Relaxed crystal structures

Ga2VO4 (P4122), relaxed in r2SCAN+U+rVV10:
{"group": "P4_122", "cell": {"a": 5.924, "c": 8.252}, "sites": [["V", "4a", 0, 0.2369, 0], ["Ga", "4b", 0.5, 0.2405, 0], ["Ga", "4c", 0.2606, 0.2606, 0.375], ["O", "8d", 0.9953, 0.2662, 0.2559], ["O", "8d", 0.5174, 0.2625, 0.24]]}
